Relaxed surfaces of TaTi7N8 (Fm-3m)

Miller indices refer to the conventional cell with roughly a = 8.5 Å. A slab's termination, or an adsorbate's site, needn't be the most stable one. Unless it was free, the lattice is the bulk crystal's, which may come from another functional.

A (100) slab (16 N, 2 Ta and 14 Ti atoms), relaxed in RPBE with the first 16 atoms held:
32
Lattice="6.0785 0 0 0 6.0785 0 0 0 21.3609" pbc="T T F"
N 1.519 1.519 6.123
N 4.559 1.519 6.123
N 1.519 4.559 6.123
N 4.559 4.559 6.123
Ta 0 0 6.326
Ti 3.039 0 6.335
Ti 0 3.039 6.335
Ti 3.039 3.039 6.324
N 3.039 0 8.349
Ti 1.52 1.52 8.349
Ti 4.559 1.52 8.349
N 0 3.039 8.349
N 3.039 3.039 8.335
Ti 1.52 4.559 8.349
Ti 4.559 4.559 8.349
N 0 0 8.363
Ti 0 0 10.509
Ti 3.039 0 10.487
N 1.506 1.506 10.507
N 4.573 1.506 10.507
Ti 0 3.039 10.487
Ta 3.039 3.039 10.519
N 1.506 4.573 10.507
N 4.573 4.573 10.507
Ti 1.518 1.518 12.535
Ti 4.561 1.518 12.535
Ti 1.518 4.561 12.535
Ti 4.561 4.561 12.535
N 0 0 12.693
N 3.039 0 12.695
N 0 3.039 12.695
N 3.039 3.039 12.737

A (100) slab with H added as an adsorbate (1 H, 16 N, 2 Ta and 14 Ti atoms), relaxed in RPBE with the first 16 atoms held:
33
Lattice="6.0785 0 0 0 6.0785 0 0 0 21.3609" pbc="T T F"
N 3.039 3.039 6.139
N 0 0 6.172
N 3.039 0 6.167
N 0 3.039 6.167
Ti 1.516 1.516 6.333
Ti 4.563 1.516 6.333
Ti 1.516 4.563 6.333
Ti 4.563 4.563 6.333
Ti 0 0 8.363
Ti 3.039 0 8.363
N 1.51 1.51 8.363
N 4.569 1.51 8.363
Ti 0 3.039 8.363
Ta 3.039 3.039 8.363
N 1.51 4.569 8.363
N 4.569 4.569 8.363
N 0 0 10.494
N 3.039 0 10.533
Ti 1.488 1.488 10.525
Ti 4.59 1.488 10.525
N 0 3.039 10.533
N 3.039 3.039 10.542
Ti 1.488 4.59 10.525
Ti 4.59 4.59 10.525
Ti 3.04 3.039 12.527
Ti 0.001 3.04 12.552
Ti 3.038 6.077 12.552
N 1.529 1.529 12.714
N 4.55 1.529 12.715
N 1.529 4.549 12.713
N 4.55 4.55 12.714
Ta 0 0 12.768
H 0.002 6.077 14.588

A (100) slab with H added as an adsorbate (1 H, 16 N, 2 Ta and 14 Ti atoms), relaxed in RPBE with the first 16 atoms held:
33
Lattice="6.0785 0 0 0 6.0785 0 0 0 21.3609" pbc="T T F"
N 1.519 1.519 6.123
N 4.559 1.519 6.123
N 1.519 4.559 6.123
N 4.559 4.559 6.123
Ta 0 0 6.326
Ti 3.039 0 6.335
Ti 0 3.039 6.335
Ti 3.039 3.039 6.324
N 3.039 0 8.349
Ti 1.52 1.52 8.349
Ti 4.559 1.52 8.349
N 0 3.039 8.349
N 3.039 3.039 8.335
Ti 1.52 4.559 8.349
Ti 4.559 4.559 8.349
N 0 0 8.363
N 1.508 1.505 10.52
N 4.568 1.51 10.519
Ti 0.028 3.064 10.497
Ta 3.016 3.062 10.514
N 1.507 4.571 10.509
N 4.573 4.571 10.52
Ti 0.029 6.049 10.523
Ti 3.014 6.051 10.497
Ti 4.57 1.509 12.526
Ti 1.516 1.514 12.558
Ti 4.565 4.563 12.558
N 3.052 0.009 12.674
N 6.07 0.009 12.678
N 3.052 3.027 12.7
N 6.07 3.026 12.674
Ti 1.514 4.565 12.782
H 1.505 4.574 14.538
